Relaxed structures from a DFT study of HfCl4 adsorbed on fluorinated monoclinic HfO2(-111), with 18.3 F per nm²

They can include metastable forms and reference structures, such as a clean host or a free molecule. Learned potentials proposed many of the starting structures, and made any amorphous part.

A slab (Cl4F48Hf37O48), relaxed in r2SCAN+rVV10 with the first 48 atoms held:
137
Lattice="11.8704 0 0 -4.9449 11.0328 0 0 0 32" pbc="T T F"
F 9.338 1.95 5.002
F 3.736 5.632 5
F -1.868 9.308 5
F 0.893 5.012 5.549
F 6.496 1.331 5.55
F 7.156 8.689 5.55
F 2.478 2.905 5.79
F 8.741 6.584 5.793
F 3.136 10.257 5.793
F -0.059 2.375 5.91
F 6.208 6.051 5.912
F 0.603 9.726 5.913
F 7.902 3.656 6.112
F 2.297 7.333 6.113
F -3.308 11.009 6.113
F 10.588 0.273 6.436
F 4.982 3.952 6.436
F -0.624 7.63 6.437
O 4.238 0.622 6.831
Hf 9.644 2.478 6.787
O -1.368 4.301 6.831
Hf 4.039 6.155 6.787
O 4.898 7.978 6.832
Hf -1.566 9.832 6.787
Hf 6.326 0.195 7.047
Hf 0.721 3.875 7.045
Hf 6.986 7.552 7.046
Hf 3.796 2.488 7.232
Hf -1.809 6.166 7.234
Hf 4.457 9.844 7.234
F 8.348 0.873 7.5
F 2.743 4.551 7.499
F -2.862 8.229 7.502
Hf 0.484 0.349 7.714
Hf 6.749 4.027 7.713
Hf 1.143 7.705 7.713
F 1.806 2.053 7.871
O 5.873 2.157 7.941
F 8.072 5.729 7.873
O 0.267 5.835 7.941
F 2.467 9.407 7.875
O 6.533 9.512 7.942
O -0.677 2.062 8.205
O 5.588 5.74 8.205
O -0.017 9.419 8.206
O 8.494 3.226 8.455
O 2.889 6.904 8.455
O -2.716 10.583 8.455
O 3.809 2.918 9.191
O -1.787 6.584 9.169
O 4.47 10.276 9.163
O 6.592 0.22 9.485
O 1.014 3.879 9.513
O 7.259 7.546 9.459
O 0.212 0.257 9.813
O 6.477 3.932 9.82
O 0.873 7.6 9.816
Hf 5.482 1.992 10.128
Hf -0.089 5.647 10.098
Hf 6.161 9.32 10.076
O 4.866 7.774 10.241
O 4.203 0.421 10.281
Hf -0.281 2.319 10.302
O -1.393 4.102 10.27
Hf 5.973 5.99 10.287
Hf 0.365 9.676 10.282
O 9.638 1.692 10.541
Hf 8.535 3.474 10.51
O 4.028 5.365 10.539
Hf 2.926 7.15 10.514
O -1.575 9.032 10.52
Hf -2.689 10.81 10.502
Hf 8.345 0.139 10.697
Hf -2.864 7.484 10.699
Hf 2.769 3.8 10.779
O 1.782 1.83 11.006
O 8.035 5.531 10.982
O 2.393 9.22 10.979
O 7.25 1.922 11.347
O -3.98 9.24 11.297
O 1.654 5.577 11.371
O -1.168 6.549 11.633
O 5.084 10.203 11.616
O 4.433 2.858 11.717
O -0.23 2.599 12.343
O 6.016 6.256 12.333
O 0.378 9.95 12.354
O 8.881 3.719 12.628
O 3.341 7.476 12.581
O -2.337 10.945 12.59
O -3.225 7.32 12.844
O 3.042 10.981 12.815
F 0.153 0.058 12.889
O 2.369 3.594 12.945
F 0.836 7.436 12.932
F 6.419 3.741 13.047
Hf 1.482 1.728 13.072
Hf 7.756 5.464 13.068
Hf 2.159 9.134 13.078
F -0.13 4.933 13.316
F 6.162 8.587 13.29
F 5.586 1.233 13.409
Hf -1.166 6.973 13.575
Hf 5.107 10.627 13.552
Hf 7.618 1.911 13.714
Hf 4.458 3.306 13.737
Hf -3.683 9.279 13.74
Hf 1.91 5.587 13.76
O 9.692 1.48 13.862
O 3.998 5.202 13.871
Hf 4.858 7.013 14.016
O -1.581 8.844 14.004
Hf -0.743 10.648 13.979
Hf -1.377 3.324 14.063
F 3.324 1.621 14.153
F -2.368 5.515 14.373
F 3.889 9.21 14.382
F 0.357 2.125 14.689
F 6.599 5.823 14.674
F 0.989 9.525 14.682
F 2.722 7.087 14.88
F -2.913 10.766 14.901
F 8.47 3.308 14.963
F 0.142 6.619 15.021
F 6.46 10.229 14.979
F 6.027 2.812 15.135
F 7.548 0.696 15.184
F 8.044 8.122 15.231
F 1.63 4.536 15.279
F 3.81 3.302 15.741
F -1.014 3.878 15.823
F 5.202 7.593 15.774
Cl 4.571 0.289 16.352
Hf 5.132 2.781 17.295
Cl 5.585 5.03 17.572
Cl 7.129 1.905 18.073
Cl 3.596 2.393 18.959

A slab (Cl4F48Hf37O48), relaxed in r2SCAN+rVV10 with the first 48 atoms held:
137
Lattice="11.8704 0 0 -4.9449 11.0328 0 0 0 32" pbc="T T F"
F 9.338 1.95 5.002
F 3.736 5.632 5
F -1.868 9.308 5
F 0.893 5.012 5.549
F 6.496 1.331 5.55
F 7.156 8.689 5.55
F 2.478 2.905 5.79
F 8.741 6.584 5.793
F 3.136 10.257 5.793
F -0.059 2.375 5.91
F 6.208 6.051 5.912
F 0.603 9.726 5.913
F 7.902 3.656 6.112
F 2.297 7.333 6.113
F -3.308 11.009 6.113
F 10.588 0.273 6.436
F 4.982 3.952 6.436
F -0.624 7.63 6.437
O 4.238 0.622 6.831
Hf 9.644 2.478 6.787
O -1.368 4.301 6.831
Hf 4.039 6.155 6.787
O 4.898 7.978 6.832
Hf -1.566 9.832 6.787
Hf 6.326 0.195 7.047
Hf 0.721 3.875 7.045
Hf 6.986 7.552 7.046
Hf 3.796 2.488 7.232
Hf -1.809 6.166 7.234
Hf 4.457 9.844 7.234
F 8.348 0.873 7.5
F 2.743 4.551 7.499
F -2.862 8.229 7.502
Hf 0.484 0.349 7.714
Hf 6.749 4.027 7.713
Hf 1.143 7.705 7.713
F 1.806 2.053 7.871
O 5.873 2.157 7.941
F 8.072 5.729 7.873
O 0.267 5.835 7.941
F 2.467 9.407 7.875
O 6.533 9.512 7.942
O -0.677 2.062 8.205
O 5.588 5.74 8.205
O -0.017 9.419 8.206
O 8.494 3.226 8.455
O 2.889 6.904 8.455
O -2.716 10.583 8.455
O 3.812 2.918 9.187
O -1.788 6.586 9.17
O 4.47 10.275 9.166
O 6.594 0.213 9.486
O 1.011 3.882 9.508
O 7.26 7.551 9.465
O 0.211 0.254 9.813
O 6.476 3.931 9.82
O 0.874 7.603 9.816
Hf 5.488 1.986 10.121
Hf -0.094 5.649 10.097
Hf 6.161 9.323 10.081
O 4.864 7.776 10.241
O 4.205 0.418 10.279
Hf -0.285 2.319 10.298
O -1.395 4.102 10.269
Hf 5.975 5.992 10.292
Hf 0.365 9.672 10.287
O 9.638 1.689 10.539
Hf 8.532 3.472 10.514
O 4.032 5.366 10.549
Hf 2.927 7.153 10.513
O -1.578 9.032 10.517
Hf -2.687 10.81 10.5
Hf 8.347 0.136 10.707
Hf -2.864 7.484 10.704
Hf 2.766 3.802 10.766
O 1.779 1.833 10.99
O 8.035 5.531 10.983
O 2.396 9.219 10.989
O 7.253 1.909 11.338
O -3.976 9.246 11.309
O 1.652 5.582 11.365
O -1.166 6.55 11.635
O 5.089 10.205 11.626
O 4.422 2.842 11.707
O -0.234 2.593 12.34
O 6.028 6.297 12.335
O 0.368 9.917 12.359
O 8.89 3.717 12.63
O 3.328 7.464 12.588
O -2.323 10.973 12.593
O -3.223 7.323 12.848
O 3.041 10.974 12.834
F 0.163 0.057 12.909
O 2.365 3.603 12.917
F 6.417 3.79 12.885
F 0.837 7.424 12.951
Hf 1.489 1.744 13.055
Hf 7.758 5.463 13.071
Hf 2.151 9.134 13.086
F -0.125 4.93 13.317
F 6.164 8.595 13.317
F 5.573 1.192 13.363
Hf -1.164 6.973 13.58
Hf 5.108 10.629 13.566
Hf 7.605 1.922 13.727
Hf 4.507 3.304 13.701
Hf 1.919 5.58 13.735
Hf -3.679 9.278 13.742
O 9.694 1.479 13.877
O 4.008 5.192 13.858
Hf 4.856 7.009 14.012
O -1.582 8.846 14.005
Hf -0.753 10.661 13.992
Hf -1.373 3.32 14.064
F 3.32 1.665 14.184
F -2.368 5.517 14.376
F 3.903 9.189 14.392
F 0.377 2.131 14.684
F 6.587 5.774 14.675
F 0.989 9.559 14.698
F 6.081 2.853 14.948
F 2.713 7.069 14.883
F -2.888 10.758 14.907
F 8.493 3.319 14.966
F 0.128 6.607 15.035
F 6.459 10.24 15
F 7.555 0.725 15.214
F 8.029 8.12 15.233
F 1.654 4.51 15.258
F 3.882 3.347 15.792
F -0.995 3.874 15.826
F 5.174 7.491 15.808
Cl 4.579 0.356 16.355
Hf 3.461 2.569 17.601
Cl 1.506 1.376 17.784
Cl 2.842 4.638 18.4
Cl 5.047 2.031 19.186

A slab (Cl4F48Hf37O48), relaxed in r2SCAN+rVV10 with the first 48 atoms held:
137
Lattice="11.8704 0 0 -4.9449 11.0328 0 0 0 32" pbc="T T F"
F 9.338 1.95 5.002
F 3.736 5.632 5
F -1.868 9.308 5
F 0.893 5.012 5.549
F 6.496 1.331 5.55
F 7.156 8.689 5.55
F 2.478 2.905 5.79
F 8.741 6.584 5.793
F 3.136 10.257 5.793
F -0.059 2.375 5.91
F 6.208 6.051 5.912
F 0.603 9.726 5.913
F 7.902 3.656 6.112
F 2.297 7.333 6.113
F -3.308 11.009 6.113
F 10.588 0.273 6.436
F 4.982 3.952 6.436
F -0.624 7.63 6.437
O 4.238 0.622 6.831
Hf 9.644 2.478 6.787
O -1.368 4.301 6.831
Hf 4.039 6.155 6.787
O 4.898 7.978 6.832
Hf -1.566 9.832 6.787
Hf 6.326 0.195 7.047
Hf 0.721 3.875 7.045
Hf 6.986 7.552 7.046
Hf 3.796 2.488 7.232
Hf -1.809 6.166 7.234
Hf 4.457 9.844 7.234
F 8.348 0.873 7.5
F 2.743 4.551 7.499
F -2.862 8.229 7.502
Hf 0.484 0.349 7.714
Hf 6.749 4.027 7.713
Hf 1.143 7.705 7.713
F 1.806 2.053 7.871
O 5.873 2.157 7.941
F 8.072 5.729 7.873
O 0.267 5.835 7.941
F 2.467 9.407 7.875
O 6.533 9.512 7.942
O -0.677 2.062 8.205
O 5.588 5.74 8.205
O -0.017 9.419 8.206
O 8.494 3.226 8.455
O 2.889 6.904 8.455
O -2.716 10.583 8.455
O 3.81 2.916 9.171
O -1.794 6.59 9.174
O 4.471 10.265 9.174
O 6.602 0.201 9.478
O 0.995 3.881 9.477
O 7.264 7.557 9.484
O 0.212 0.249 9.815
O 6.475 3.928 9.815
O 0.871 7.608 9.814
Hf 5.502 1.974 10.089
Hf -0.101 5.649 10.089
Hf 6.165 9.326 10.091
O 4.21 0.419 10.258
Hf -0.294 2.311 10.296
O -1.395 4.096 10.27
Hf 5.973 5.987 10.298
O 4.872 7.775 10.271
Hf 0.367 9.666 10.291
O 9.63 1.682 10.532
Hf 8.529 3.468 10.514
O 4.025 5.363 10.535
Hf 2.924 7.149 10.516
O -1.578 9.039 10.534
Hf -2.68 10.825 10.509
Hf 8.342 0.131 10.717
Hf 2.737 3.812 10.716
Hf -2.867 7.483 10.722
O 1.757 1.854 10.982
O 8.025 5.523 10.989
O 2.413 9.208 10.996
O 7.242 1.9 11.33
O 1.638 5.584 11.329
O -3.96 9.257 11.338
O 4.428 2.864 11.642
O -1.175 6.534 11.645
O 5.099 10.224 11.64
O -0.268 2.545 12.35
O 5.997 6.216 12.353
O 0.394 9.926 12.352
O 2.681 0.074 12.593
O 8.912 3.714 12.608
O 3.319 7.417 12.605
F 0.192 0.043 12.943
O 2.362 3.625 12.858
F 6.432 3.717 12.941
O -3.251 7.28 12.856
F 0.827 7.417 12.938
O 3.031 10.973 12.853
Hf 1.491 1.767 13.079
Hf 7.751 5.421 13.09
Hf 2.154 9.113 13.094
F 5.495 1.213 13.316
F -0.112 4.881 13.308
F 6.152 8.562 13.304
Hf 4.443 3.284 13.582
Hf -1.162 6.946 13.579
Hf 5.117 10.634 13.577
Hf 7.522 1.893 13.764
Hf 1.903 5.571 13.789
Hf -3.696 9.227 13.767
O -1.601 8.83 13.863
O 9.613 1.464 13.974
Hf -1.411 3.291 14.043
O 3.994 5.15 13.979
Hf 4.853 6.97 14.034
Hf -0.757 10.643 13.992
F 3.253 1.817 14.363
F -2.358 5.493 14.379
F 3.909 9.195 14.384
F 0.338 2.112 14.687
F 6.594 5.785 14.692
F 0.975 9.499 14.689
F 8.32 3.375 14.912
F 2.709 7.077 14.903
F -2.832 10.698 14.906
F 5.774 2.857 15.016
F 0.193 6.518 14.999
F 6.468 10.198 15.003
F 7.356 0.735 15.244
F 8.028 8.07 15.243
F 1.75 4.412 15.264
F 4.588 0.273 15.809
F -1.081 3.831 15.815
F 5.184 7.523 15.804
Cl -1.225 8.819 17.121
Cl 2.592 1.704 17.531
Hf -0.87 10.992 18.003
Cl 6.266 0.611 18.349
Cl -1.525 10.534 20.166

A slab (Cl4F48Hf37O48), relaxed in r2SCAN+rVV10 with the first 48 atoms held:
137
Lattice="11.8704 0 0 -4.9449 11.0328 0 0 0 32" pbc="T T F"
F 9.338 1.95 5.002
F 3.736 5.632 5
F -1.868 9.308 5
F 0.893 5.012 5.549
F 6.496 1.331 5.55
F 7.156 8.689 5.55
F 2.478 2.905 5.79
F 8.741 6.584 5.793
F 3.136 10.257 5.793
F -0.059 2.375 5.91
F 6.208 6.051 5.912
F 0.603 9.726 5.913
F 7.902 3.656 6.112
F 2.297 7.333 6.113
F -3.308 11.009 6.113
F 10.588 0.273 6.436
F 4.982 3.952 6.436
F -0.624 7.63 6.437
O 4.238 0.622 6.831
Hf 9.644 2.478 6.787
O -1.368 4.301 6.831
Hf 4.039 6.155 6.787
O 4.898 7.978 6.832
Hf -1.566 9.832 6.787
Hf 6.326 0.195 7.047
Hf 0.721 3.875 7.045
Hf 6.986 7.552 7.046
Hf 3.796 2.488 7.232
Hf -1.809 6.166 7.234
Hf 4.457 9.844 7.234
F 8.348 0.873 7.5
F 2.743 4.551 7.499
F -2.862 8.229 7.502
Hf 0.484 0.349 7.714
Hf 6.749 4.027 7.713
Hf 1.143 7.705 7.713
F 1.806 2.053 7.871
O 5.873 2.157 7.941
F 8.072 5.729 7.873
O 0.267 5.835 7.941
F 2.467 9.407 7.875
O 6.533 9.512 7.942
O -0.677 2.062 8.205
O 5.588 5.74 8.205
O -0.017 9.419 8.206
O 8.494 3.226 8.455
O 2.889 6.904 8.455
O -2.716 10.583 8.455
O 3.811 2.913 9.19
O -1.792 6.586 9.173
O 4.473 10.268 9.167
O 6.595 0.213 9.493
O 1.011 3.889 9.514
O 7.263 7.55 9.475
O 0.211 0.254 9.816
O 6.475 3.929 9.823
O 0.876 7.603 9.815
Hf 5.483 1.99 10.139
Hf -0.11 5.659 10.113
Hf 6.173 9.319 10.083
O 4.206 0.419 10.293
Hf -0.282 2.327 10.299
O -1.401 4.103 10.261
Hf 5.977 5.994 10.292
O 4.865 7.778 10.252
Hf 0.365 9.67 10.278
O 9.641 1.686 10.542
Hf 8.535 3.472 10.508
O 4.023 5.369 10.532
Hf 2.931 7.155 10.5
O -1.58 9.039 10.503
Hf -2.69 10.81 10.503
Hf 8.354 0.127 10.7
Hf -2.845 7.48 10.729
Hf 2.779 3.794 10.761
O 1.775 1.841 10.99
O 8.033 5.526 10.982
O 2.402 9.209 10.991
O 7.257 1.911 11.346
O -3.972 9.243 11.322
O 1.646 5.586 11.374
O 5.095 10.198 11.627
O 4.431 2.86 11.718
O -1.151 6.564 11.652
O -0.222 2.652 12.338
O 6.008 6.269 12.332
O 0.367 9.879 12.346
O 8.86 3.698 12.62
O 3.277 7.419 12.598
O -2.35 10.987 12.591
O 3.043 10.954 12.819
F 0.154 0.08 12.901
O 2.382 3.602 12.934
O -3.252 7.302 12.865
F 6.412 3.731 13.049
Hf 1.476 1.76 13.055
Hf 7.73 5.45 13.063
Hf 2.136 9.121 13.088
F 0.814 7.383 13.169
F 5.57 1.176 13.295
F 6.159 8.58 13.319
F -0.152 5.004 13.407
Hf 2.015 5.597 13.611
Hf 5.112 10.623 13.562
Hf 7.625 1.9 13.66
Hf -1.233 6.956 13.671
Hf -3.672 9.289 13.748
O 9.709 1.48 13.826
Hf 4.482 3.284 13.776
O 4.054 5.186 13.81
O -1.602 8.87 13.915
Hf -0.75 10.659 13.957
Hf -1.384 3.34 14.083
Hf 4.863 7.018 14.061
F 3.305 1.639 14.168
F -2.444 5.451 14.386
F 3.904 9.173 14.374
F 0.372 2.151 14.685
F 6.574 5.797 14.685
F 0.981 9.591 14.697
F 8.46 3.263 14.95
F 2.784 7.032 14.9
F 6.492 10.24 14.982
F -2.814 10.72 14.955
F 6.056 2.618 15.054
F 7.577 0.689 15.169
F 1.516 4.754 15.209
F 8.072 8.119 15.234
F -0.314 6.817 15.335
F 4.65 0.419 15.791
F 5.221 7.544 15.83
F -1.061 3.81 15.869
Cl 3.788 3.43 16.242
Hf 5.52 1.682 17.297
Cl 6.98 3.367 17.899
Cl 1.819 10.864 17.938
Cl 3.988 1.584 19.001

A slab (F48Hf36O48), relaxed in r2SCAN+rVV10 with the first 48 atoms held:
132
Lattice="11.8704 0 0 -4.9449 11.0328 0 0 0 28" pbc="T T F"
F 9.338 1.95 5.002
F 3.736 5.632 5
F -1.868 9.308 5
F 6.496 1.331 5.55
F 0.893 5.012 5.549
F 7.156 8.689 5.55
F 2.478 2.905 5.79
F 8.741 6.584 5.793
F 3.136 10.257 5.793
F -0.059 2.375 5.91
F 6.208 6.051 5.912
F 0.603 9.726 5.913
F 7.902 3.656 6.112
F 2.297 7.333 6.113
F -3.308 11.009 6.113
F 10.588 0.273 6.436
F 4.982 3.952 6.436
F -0.624 7.63 6.437
O 4.238 0.622 6.831
Hf 9.644 2.478 6.787
O -1.368 4.301 6.831
Hf 4.039 6.155 6.787
O 4.898 7.978 6.832
Hf -1.566 9.832 6.787
Hf 6.326 0.195 7.047
Hf 0.721 3.875 7.045
Hf 6.986 7.552 7.046
Hf 3.796 2.488 7.232
Hf -1.809 6.166 7.234
Hf 4.457 9.844 7.234
F 8.348 0.873 7.5
F 2.743 4.551 7.499
F -2.862 8.229 7.502
Hf 0.484 0.349 7.714
Hf 6.749 4.027 7.713
Hf 1.143 7.705 7.713
F 1.806 2.053 7.871
O 5.873 2.157 7.941
F 8.072 5.729 7.873
O 0.267 5.835 7.941
F 2.467 9.407 7.875
O 6.533 9.512 7.942
O -0.677 2.062 8.205
O 5.588 5.74 8.205
O -0.017 9.419 8.206
O 8.494 3.226 8.455
O 2.889 6.904 8.455
O -2.716 10.583 8.455
O 3.813 2.923 9.191
O -1.782 6.6 9.162
O 4.461 10.266 9.176
O 6.602 0.202 9.513
O 1.013 3.888 9.513
O 7.265 7.559 9.468
O 0.214 0.262 9.809
O 6.474 3.924 9.825
O 0.881 7.609 9.812
Hf -0.103 5.646 10.098
Hf 6.167 9.331 10.081
Hf 5.473 2 10.172
O -1.404 4.093 10.241
O 4.205 0.414 10.281
Hf -0.282 2.331 10.297
Hf 5.985 5.993 10.275
O 4.87 7.785 10.25
Hf 0.383 9.667 10.275
Hf 8.533 3.453 10.512
O 4.038 5.383 10.549
Hf 2.931 7.17 10.502
O -1.567 9.044 10.531
Hf -2.69 10.823 10.484
O 9.642 1.677 10.556
Hf 8.339 0.118 10.745
Hf -2.847 7.484 10.707
Hf 2.805 3.8 10.777
O 1.769 1.856 10.99
O 8.04 5.52 10.96
O 2.401 9.198 11.059
O -3.959 9.265 11.311
O 7.254 1.9 11.372
O 1.655 5.596 11.362
O -1.198 6.498 11.622
O 5.111 10.218 11.636
O 4.405 2.831 11.734
O -0.209 2.68 12.348
O 6.044 6.297 12.306
O 0.397 9.947 12.342
O 2.591 0.006 12.577
O 8.886 3.706 12.623
O 3.312 7.426 12.606
O -3.257 7.313 12.843
F 0.187 0.117 12.914
F 0.739 7.45 12.942
O 3.052 10.941 12.887
O 2.386 3.65 12.971
F 6.407 3.79 13.001
Hf 7.759 5.436 13.037
Hf 1.51 1.833 13.058
Hf 2.129 9.094 13.205
F 6.229 8.624 13.288
F 5.595 1.198 13.404
F -0.109 5.036 13.43
Hf 2.005 5.699 13.606
Hf -1.239 6.963 13.608
Hf 5.143 10.665 13.561
Hf -3.638 9.306 13.719
Hf 7.608 1.917 13.765
O -1.579 8.886 13.767
Hf -0.762 10.687 13.815
O 9.719 1.506 13.867
Hf 4.485 3.369 13.917
O 4.018 5.312 13.851
Hf 4.944 7.06 13.958
Hf -1.367 3.36 14.077
F 3.367 1.606 14.264
F -2.427 5.47 14.373
F 4.008 9.164 14.372
F 0.402 2.172 14.694
F 6.629 5.869 14.66
F 2.326 7.459 14.743
F 0.878 9.788 14.767
F 8.5 3.306 14.983
F 6.537 10.25 14.981
F -2.674 10.644 14.995
F 6.097 2.771 15.051
F 8.124 8.139 15.215
F 7.616 0.704 15.252
F 1.614 4.931 15.264
F -0.283 6.923 15.259
F 3.774 3.506 15.665
F -1.003 3.871 15.849
F 4.979 7.334 15.822
